Relaxed structures from a DFT study of a vacancy of O in MgO (Fm-3m)

They can include metastable forms and reference structures, such as a clean host or a free molecule. Learned potentials proposed many of the starting structures, and made any amorphous part.

A periodic cell (Mg80O79), relaxed in DD-r2SCAN (33.3% exact exchange):
159
Lattice="4.1658 8.3316 -8.3316 8.3316 8.3316 4.1658 8.3316 -8.3316 4.1658" pbc="T T T"
Mg 4.165 6.252 -6.251
O 6.248 6.25 -6.248
Mg 8.331 6.248 -6.248
Mg 6.248 8.332 -6.248
O 8.331 8.332 -6.248
Mg 8.33 10.414 -6.248
O 8.331 12.497 -6.248
O 8.333 2.083 -4.165
Mg 10.414 2.083 -4.165
O 12.495 2.083 -4.164
Mg 4.165 4.181 -4.165
O 6.255 4.173 -4.165
Mg 8.335 4.168 -4.165
O 10.414 4.166 -4.165
Mg 10.414 6.249 -4.165
O 4.165 6.251 -4.165
Mg 6.25 6.252 -4.165
O 8.333 6.251 -4.165
O 6.248 8.332 -4.165
Mg 8.332 8.332 -4.165
O 10.414 8.332 -4.167
O 8.329 10.414 -4.168
Mg 10.412 10.415 -4.169
O 10.414 12.497 -4.167
Mg 6.247 0.001 -2.083
O 8.332 0 -2.082
Mg 10.414 0 -2.082
O 12.497 0.001 -2.082
O 2.075 2.083 -2.076
Mg 4.165 2.083 -2.067
O 6.255 2.083 -2.075
Mg 8.334 2.083 -2.08
O 10.414 2.083 -2.082
Mg 12.496 2.083 -2.082
O 14.579 2.083 -2.082
O 4.165 4.173 -2.076
Mg 6.247 4.165 -2.083
O 8.332 4.166 -2.082
Mg 10.414 4.166 -2.082
O 12.496 4.165 -2.082
Mg 14.58 4.166 -2.082
O 6.248 6.25 -2.082
Mg 8.331 6.249 -2.082
O 10.414 6.248 -2.083
Mg 12.497 6.245 -2.085
O 14.58 6.248 -2.082
Mg 16.663 6.249 -2.082
Mg 6.248 8.332 -2.083
O 8.33 8.332 -2.083
Mg 10.415 8.332 -2.082
O 12.497 8.325 -2.089
Mg 14.579 8.332 -2.082
Mg 8.328 10.414 -2.085
O 10.407 10.414 -2.089
Mg 12.497 10.414 -2.098
O 14.587 10.414 -2.089
Mg 10.415 12.497 -2.082
O 12.497 12.504 -2.089
Mg 14.579 12.497 -2.082
O 10.407 -4.159 0
Mg 6.248 -2.082 0.001
O 8.329 -2.081 0
Mg 10.411 -2.079 0
Mg -0.001 0 0
O 2.082 0 0.002
Mg 4.165 -0.002 0.004
O 6.248 0 0.002
Mg 8.33 0 0.001
O 10.414 0.001 0.001
Mg 12.497 0.001 0.001
Mg 2.08 2.083 0.004
O 4.165 2.083 0.003
Mg 6.25 2.083 0.004
O 8.333 2.083 0.003
Mg 10.414 2.083 0.001
O 12.497 2.083 0.001
Mg 14.579 2.083 0
Mg 4.165 4.168 0.004
O 6.248 4.166 0.002
Mg 8.33 4.166 0.001
O 10.414 4.165 0.001
Mg 12.497 4.165 0.001
O 14.58 4.165 0
Mg 16.663 4.165 0
Mg 6.248 6.248 0.001
O 8.329 6.247 0
Mg 10.411 6.245 0
O 12.497 6.246 0
Mg 14.582 6.245 0.001
O 16.664 6.247 0.001
Mg 18.746 6.248 0.001
Mg 8.327 8.329 0
O 10.407 8.325 0
Mg 12.497 8.316 0
O 14.587 8.325 0.001
Mg 16.666 8.329 0.001
O 18.746 8.332 0.001
Mg 10.398 10.415 0
Mg 14.595 10.415 0.001
O 4.166 -4.166 2.084
Mg 6.248 -4.165 2.083
O 8.33 -4.166 2.083
Mg 10.414 -4.166 2.083
O 6.248 -2.083 2.083
Mg 8.331 -2.083 2.083
O 10.414 -2.082 2.083
Mg 12.497 -2.079 2.086
Mg 6.248 -0.001 2.083
O 8.331 0 2.083
Mg 10.414 0 2.083
O 12.497 0.001 2.083
O 6.248 2.083 2.083
Mg 8.332 2.083 2.083
O 10.415 2.083 2.083
Mg 12.498 2.083 2.083
O 14.58 2.083 2.083
Mg 6.248 4.167 2.083
O 8.331 4.166 2.083
Mg 10.414 4.166 2.083
O 12.497 4.165 2.083
Mg 14.58 4.166 2.083
O 16.661 4.166 2.083
O 6.248 6.249 2.084
Mg 8.331 6.249 2.083
O 10.414 6.248 2.083
Mg 12.497 6.245 2.086
O 14.58 6.248 2.084
Mg 16.663 6.249 2.083
O 18.745 6.25 2.083
O 8.33 8.332 2.083
Mg 10.414 8.332 2.083
O 12.497 8.325 2.09
Mg 8.331 -4.166 4.166
O 10.413 -4.166 4.167
O 8.331 -2.085 4.164
Mg 10.414 -2.083 4.166
O 12.497 -2.081 4.168
Mg 8.331 -0.002 4.163
O 10.414 0 4.165
Mg 12.497 0 4.167
O 14.579 0 4.166
O 8.331 2.083 4.164
Mg 10.417 2.083 4.163
O 12.499 2.083 4.165
Mg 14.579 2.083 4.166
O 16.66 2.083 4.166
Mg 8.331 4.168 4.163
O 10.414 4.166 4.165
Mg 12.497 4.166 4.167
O 14.579 4.166 4.166
Mg 16.659 4.168 4.166
Mg 10.414 6.249 4.166
O 12.497 6.247 4.168
O 8.331 6.251 4.165
O 12.498 0 6.249
Mg 14.58 -0.001 6.249
Mg 12.5 2.083 6.247
O 14.58 2.083 6.249
Mg 16.659 2.083 6.251

A periodic cell (Mg80O79, charge +2), relaxed in r2SCAN:
159
Lattice="4.2038 8.4076 -8.4076 8.4076 8.4076 4.2038 8.4076 -8.4076 4.2038" pbc="T T T"
O 6.305 6.355 -6.356
Mg 4.205 6.305 -6.307
Mg 6.304 8.408 -6.11
O 8.396 2.107 -4.202
Mg 10.477 2.118 -4.205
O 2.107 4.198 -4.2
Mg 4.203 4.204 -4.203
O 6.3 4.21 -4.207
Mg 8.403 4.206 -4.203
O 10.513 4.198 -4.209
Mg 12.595 4.237 -4.205
O 4.214 6.312 -4.211
Mg 6.304 6.29 -4.171
O 8.396 6.312 -4.214
Mg 10.505 6.306 -4.208
O 6.304 8.408 -4.157
Mg 8.418 8.408 -4.176
O 10.496 8.408 -4.217
O 8.396 10.503 -4.214
Mg 10.505 10.509 -4.208
O 10.513 12.617 -4.209
Mg 12.595 12.578 -4.205
O 12.663 0 -2.154
O 14.712 2.052 -2.153
O 8.407 0 -2.101
Mg 10.482 0 -2.09
O 2.102 2.052 -2.05
Mg 4.201 2.103 -2.1
O 6.294 2.096 -2.091
Mg 8.407 2.106 -2.101
O 10.52 2.096 -2.112
Mg 12.613 2.103 -2.103
O 4.196 4.198 -2.093
Mg 6.305 4.202 -2.097
O 8.407 4.204 -2.101
Mg 10.509 4.202 -2.106
O 12.618 4.198 -2.11
Mg 14.711 4.237 -2.086
O 6.307 6.301 -2.091
Mg 8.407 6.302 -2.101
O 10.507 6.301 -2.112
Mg 12.609 6.311 -2.109
O 14.707 6.312 -2.095
Mg 16.807 6.311 -2.099
O 8.407 8.408 -2.101
Mg 10.51 8.408 -2.121
O 12.608 8.408 -2.109
Mg 14.71 8.408 -2.104
O 16.807 8.408 -2.099
Mg 8.407 10.513 -2.101
O 10.507 10.515 -2.112
Mg 12.609 10.505 -2.109
O 14.707 10.503 -2.095
Mg 16.807 10.505 -2.099
Mg 10.509 12.613 -2.106
O 12.618 12.618 -2.11
Mg 14.711 12.578 -2.086
Mg 6.337 -2.118 0.002
O 8.418 -2.107 -0.001
Mg 10.514 -2.101 -0.003
Mg 4.398 0 0.001
O 6.352 0 0.001
Mg 8.426 0 0.002
O 10.523 0 -0.012
Mg 12.597 0 0.032
O 4.152 2.052 0.001
Mg 6.337 2.118 0.002
O 8.418 2.107 -0.001
Mg 10.514 2.101 -0.003
O 12.621 2.095 -0.007
Mg 14.711 2.118 0.032
Mg 2.101 2.3 0.001
Mg 4.219 4.237 0.003
O 6.301 4.198 0.006
Mg 8.411 4.206 0.001
O 10.514 4.21 0.004
Mg 12.611 4.204 0.001
O 14.707 4.198 -0.003
Mg 16.81 4.202 0
Mg 6.309 6.306 0.006
O 8.418 6.312 0.011
Mg 10.51 6.29 -0.031
O 12.6 6.312 0.008
Mg 14.707 6.306 0.004
O 16.804 6.301 0.002
Mg 18.885 6.29 -0.001
Mg 8.396 8.408 -0.026
O 10.51 8.408 -0.046
Mg 12.624 8.408 -0.031
O 14.699 8.408 0.013
Mg 16.795 8.408 -0.001
O 18.87 8.408 0
Mg 20.823 8.408 0
Mg 10.51 10.526 -0.031
O 12.6 10.503 0.008
Mg 14.707 10.509 0.004
Mg 10.51 8.408 1.907
O 4.15 0 2.05
Mg 6.305 -4.204 2.102
O 8.416 -4.21 2.11
Mg 10.511 -4.171 2.087
Mg 4.202 -2.103 2.101
O 6.298 -2.095 2.092
Mg 8.414 -2.097 2.1
O 10.515 -2.095 2.096
Mg 12.613 -2.097 2.11
Mg 6.336 0 2.116
O 8.415 0 2.1
Mg 10.511 0 2.105
O 12.614 0 2.11
Mg 14.711 0 2.122
Mg 4.202 2.103 2.101
O 6.298 2.095 2.092
Mg 8.414 2.097 2.1
O 10.515 2.096 2.096
Mg 12.613 2.097 2.11
O 14.714 2.107 2.113
Mg 6.305 4.204 2.102
O 8.416 4.21 2.11
Mg 10.511 4.171 2.087
O 12.604 4.21 2.111
Mg 14.713 4.206 2.107
O 16.815 4.204 2.102
O 6.313 6.312 2.113
Mg 8.408 6.305 2.104
Mg 12.609 6.305 2.104
O 14.702 6.312 2.113
Mg 16.815 6.302 2.102
O 18.927 6.312 2.092
Mg 14.74 8.408 2.091
O 10.509 6.355 2.154
O 8.46 8.408 2.155
O 12.558 8.408 2.155
O 8.458 -6.355 4.204
O 10.509 -4.154 4.204
O 8.401 -2.095 4.199
Mg 10.509 -2.08 4.204
O 12.617 -2.095 4.21
Mg 8.41 0 4.202
O 10.509 0 4.204
Mg 12.608 0 4.207
O 14.725 0 4.218
O 8.401 2.096 4.199
Mg 10.509 2.08 4.204
O 12.617 2.096 4.21
Mg 14.717 2.101 4.209
O 16.825 2.096 4.215
O 10.509 4.154 4.204
Mg 12.626 4.171 4.206
O 14.709 4.21 4.21
Mg 16.819 4.202 4.204
Mg 10.509 6.107 4.204
O 8.458 6.355 4.204
O 12.56 6.355 4.205
O 12.602 -4.21 6.299
Mg 14.681 0 6.293
O 14.72 2.095 6.317
Mg 16.816 2.103 6.308
O 12.602 4.21 6.299

A periodic cell (Mg80O79, charge +1, net moment 1 μB), relaxed in r2SCAN:
159
Lattice="4.2038 8.4076 -8.4076 8.4076 8.4076 4.2038 8.4076 -8.4076 4.2038" pbc="T T T"
Mg 4.203 6.304 -6.305
O 6.305 6.326 -6.326
Mg 6.305 8.408 -6.201
O 8.403 2.104 -4.203
Mg 10.494 2.111 -4.204
O 2.104 4.201 -4.202
Mg 4.203 4.204 -4.203
O 6.303 4.206 -4.205
Mg 8.405 4.205 -4.203
O 10.511 4.201 -4.206
Mg 12.602 4.22 -4.204
O 4.208 6.309 -4.207
Mg 6.304 6.297 -4.188
O 8.402 6.309 -4.208
Mg 10.507 6.306 -4.205
O 6.305 8.408 -4.185
Mg 8.414 8.408 -4.19
O 10.504 8.408 -4.209
O 8.402 10.507 -4.208
Mg 10.507 10.509 -4.205
O 10.511 12.614 -4.206
Mg 12.602 12.595 -4.204
O 8.407 0 -2.101
Mg 10.495 0 -2.094
O 12.632 0 -2.123
O 2.101 2.082 -2.081
Mg 4.203 2.103 -2.102
O 6.3 2.099 -2.097
Mg 8.407 2.104 -2.101
O 10.514 2.099 -2.106
Mg 12.611 2.103 -2.101
O 14.712 2.082 -2.122
O 4.2 4.201 -2.098
Mg 6.305 4.203 -2.1
O 8.407 4.204 -2.101
Mg 10.509 4.203 -2.103
O 12.614 4.201 -2.105
Mg 14.712 4.22 -2.093
O 6.306 6.304 -2.097
Mg 8.407 6.304 -2.101
O 10.508 6.304 -2.106
Mg 12.61 6.308 -2.104
O 14.71 6.308 -2.099
Mg 16.812 6.308 -2.101
O 8.407 8.408 -2.101
Mg 10.51 8.408 -2.109
O 12.609 8.408 -2.104
Mg 14.712 8.408 -2.103
O 16.812 8.408 -2.1
Mg 8.407 10.512 -2.101
O 10.508 10.511 -2.106
Mg 12.61 10.507 -2.104
O 14.71 10.507 -2.099
Mg 16.812 10.507 -2.101
Mg 10.509 12.612 -2.103
O 12.614 12.614 -2.105
Mg 14.712 12.595 -2.093
Mg 6.32 -2.111 0.001
O 8.411 -2.104 0
Mg 10.511 -2.102 -0.001
Mg 4.307 0 0.001
O 6.323 0 0.001
Mg 8.415 0 0.002
O 10.515 0 -0.005
Mg 12.603 0 0.015
O 4.182 2.082 0.001
Mg 6.32 2.111 0.001
O 8.411 2.104 0
Mg 10.511 2.102 -0.001
O 12.615 2.099 -0.003
Mg 14.712 2.111 0.016
Mg 2.101 2.208 0
Mg 4.212 4.22 0.001
O 6.303 4.201 0.003
Mg 8.409 4.205 0
O 10.511 4.206 0.002
Mg 12.611 4.204 0
O 14.71 4.201 -0.001
Mg 16.813 4.203 0.001
Mg 6.307 6.306 0.002
O 8.412 6.309 0.005
Mg 10.509 6.297 -0.015
O 12.606 6.309 0.004
Mg 14.711 6.306 0.002
O 16.81 6.304 0.001
Mg 18.901 6.297 0
Mg 8.4 8.408 -0.013
O 10.509 8.408 -0.017
Mg 12.619 8.408 -0.015
O 14.707 8.408 0.006
Mg 16.807 8.408 -0.001
O 18.899 8.408 0
Mg 20.914 8.408 0
Mg 10.509 10.518 -0.015
O 12.606 10.507 0.004
Mg 14.711 10.509 0.002
Mg 10.509 8.408 1.998
Mg 6.305 -4.204 2.102
O 8.411 -4.207 2.106
Mg 10.51 -4.188 2.094
Mg 4.203 -2.103 2.103
O 6.302 -2.099 2.098
Mg 8.41 -2.1 2.102
O 10.511 -2.099 2.1
Mg 12.611 -2.1 2.105
O 4.182 0 2.081
Mg 6.32 0 2.11
O 8.41 0 2.101
Mg 10.509 0 2.104
O 12.612 0 2.105
Mg 14.712 0 2.11
Mg 4.203 2.103 2.103
O 6.302 2.099 2.098
Mg 8.41 2.1 2.102
O 10.511 2.1 2.1
Mg 12.611 2.1 2.105
O 14.713 2.104 2.107
O 4.199 4.201 2.099
Mg 6.305 4.204 2.102
O 8.411 4.207 2.106
Mg 10.51 4.188 2.094
O 12.608 4.207 2.106
Mg 14.713 4.205 2.104
O 16.815 4.204 2.102
O 6.308 6.309 2.107
Mg 8.407 6.304 2.102
O 10.509 6.326 2.123
Mg 12.611 6.304 2.102
O 14.708 6.309 2.107
Mg 16.815 6.304 2.102
O 18.921 6.309 2.098
O 8.428 8.408 2.124
O 12.589 8.408 2.124
Mg 14.726 8.408 2.095
O 8.428 -6.326 4.204
O 10.509 -4.185 4.204
O 8.405 -2.099 4.202
Mg 10.509 -2.092 4.204
O 12.613 -2.099 4.207
Mg 8.408 0 4.204
O 10.509 0 4.204
Mg 12.609 0 4.205
O 14.718 0 4.21
O 8.405 2.1 4.202
Mg 10.509 2.092 4.204
O 12.613 2.1 4.207
Mg 14.714 2.102 4.206
O 16.819 2.099 4.209
O 10.509 4.185 4.204
Mg 12.619 4.188 4.205
O 14.711 4.206 4.207
Mg 16.816 4.203 4.204
Mg 10.509 6.2 4.204
O 8.428 6.326 4.204
O 12.59 6.326 4.204
Mg 14.698 0 6.298
O 14.716 2.099 6.311
Mg 16.814 2.103 6.306
O 12.607 4.207 6.303

A periodic cell (Mg80O79), relaxed in r2SCAN:
159
Lattice="4.2038 8.4076 -8.4076 8.4076 8.4076 4.2038 8.4076 -8.4076 4.2038" pbc="T T T"
Mg 4.203 6.309 -6.308
O 6.305 6.307 -6.305
Mg 8.407 6.305 -6.305
Mg 6.305 8.408 -6.305
O 8.407 8.408 -6.305
Mg 8.406 10.51 -6.305
O 8.407 12.611 -6.305
O 8.409 2.102 -4.203
Mg 10.509 2.102 -4.203
O 12.609 2.102 -4.202
Mg 4.203 4.219 -4.203
O 6.312 4.211 -4.203
Mg 8.411 4.206 -4.203
O 10.509 4.204 -4.203
O 4.203 6.308 -4.203
Mg 6.307 6.309 -4.203
O 8.409 6.308 -4.203
Mg 10.509 6.306 -4.203
O 6.305 8.408 -4.204
Mg 8.408 8.408 -4.203
O 10.509 8.408 -4.205
O 8.405 10.51 -4.205
Mg 10.507 10.51 -4.207
O 10.509 12.611 -4.205
Mg 6.304 0.001 -2.102
O 8.408 0 -2.101
Mg 10.509 0 -2.101
O 12.611 0.001 -2.101
O 2.094 2.102 -2.095
Mg 4.203 2.102 -2.086
O 6.312 2.102 -2.094
Mg 8.41 2.102 -2.099
O 10.509 2.102 -2.101
Mg 12.61 2.102 -2.101
O 14.712 2.102 -2.101
O 4.203 4.211 -2.094
Mg 6.304 4.203 -2.102
O 8.408 4.204 -2.101
Mg 10.509 4.204 -2.101
O 12.611 4.203 -2.101
Mg 14.713 4.204 -2.101
O 6.305 6.307 -2.101
Mg 8.407 6.306 -2.101
O 10.509 6.305 -2.102
Mg 12.611 6.302 -2.104
O 14.713 6.305 -2.101
Mg 16.815 6.306 -2.101
Mg 6.305 8.408 -2.102
O 8.406 8.408 -2.102
Mg 10.51 8.408 -2.101
O 12.611 8.4 -2.108
Mg 14.712 8.408 -2.101
Mg 8.404 10.51 -2.104
O 10.502 10.51 -2.109
Mg 12.611 10.509 -2.117
O 14.72 10.51 -2.108
Mg 10.51 12.611 -2.101
O 12.611 12.619 -2.108
Mg 14.712 12.611 -2.101
O 10.502 -4.197 0
Mg 6.305 -2.101 0.001
O 8.405 -2.1 0.001
Mg 10.507 -2.098 0
Mg -0.001 0 0
O 2.101 0 0.002
Mg 4.203 -0.002 0.004
O 6.305 0 0.002
Mg 8.406 0 0.001
O 10.509 0.001 0.001
Mg 12.611 0.001 0.001
Mg 2.099 2.102 0.004
O 4.203 2.102 0.003
Mg 6.307 2.102 0.004
O 8.409 2.102 0.003
Mg 10.509 2.102 0.001
O 12.611 2.102 0.001
Mg 14.712 2.102 0
Mg 4.203 4.206 0.004
O 6.305 4.204 0.002
Mg 8.406 4.204 0.001
O 10.509 4.203 0.001
Mg 12.611 4.203 0.001
O 14.713 4.203 0
Mg 16.815 4.204 0
Mg 6.305 6.305 0.001
O 8.405 6.304 0
Mg 10.507 6.302 0
O 12.611 6.303 0.001
Mg 14.715 6.302 0.001
O 16.816 6.304 0.001
Mg 18.917 6.305 0.001
Mg 8.403 8.405 0
O 10.502 8.401 0
Mg 12.611 8.392 0.001
O 14.72 8.401 0.001
Mg 16.818 8.405 0.001
O 18.917 8.408 0.001
Mg 10.493 10.51 0
Mg 14.728 10.51 0.001
O 4.204 -4.204 2.103
Mg 6.305 -4.203 2.102
O 8.406 -4.204 2.102
Mg 10.509 -4.204 2.102
O 6.305 -2.102 2.102
Mg 8.407 -2.102 2.102
O 10.509 -2.101 2.102
Mg 12.611 -2.098 2.105
Mg 6.305 -0.001 2.102
O 8.407 0 2.102
Mg 10.509 0 2.102
O 12.611 0.001 2.102
O 6.305 2.102 2.102
Mg 8.408 2.102 2.102
O 10.51 2.102 2.102
Mg 12.612 2.102 2.102
O 14.712 2.102 2.102
Mg 6.305 4.205 2.102
O 8.407 4.204 2.102
Mg 10.509 4.204 2.102
O 12.611 4.203 2.102
Mg 14.713 4.204 2.102
O 16.814 4.204 2.102
O 6.305 6.306 2.102
Mg 8.407 6.306 2.102
O 10.509 6.305 2.102
Mg 12.611 6.302 2.105
O 14.713 6.305 2.103
Mg 16.815 6.306 2.102
O 18.916 6.307 2.102
O 8.406 8.408 2.102
Mg 10.509 8.408 2.102
O 12.611 8.401 2.109
Mg 8.407 -4.204 4.204
O 10.508 -4.204 4.205
O 8.407 -2.104 4.203
Mg 10.509 -2.102 4.204
O 12.611 -2.1 4.206
Mg 8.407 -0.002 4.201
O 10.509 0 4.203
Mg 12.611 0 4.205
O 14.712 0 4.204
O 8.407 2.102 4.202
Mg 10.512 2.102 4.201
O 12.613 2.102 4.203
Mg 14.712 2.102 4.204
O 16.812 2.102 4.204
Mg 8.407 4.206 4.201
O 10.509 4.204 4.203
Mg 12.611 4.204 4.205
O 14.712 4.204 4.204
Mg 16.811 4.206 4.204
O 8.407 6.308 4.203
Mg 10.509 6.306 4.204
O 12.611 6.304 4.206
O 12.612 0 6.306
Mg 14.713 -0.001 6.306
Mg 12.615 2.102 6.304
O 14.713 2.102 6.306
Mg 16.811 2.102 6.308
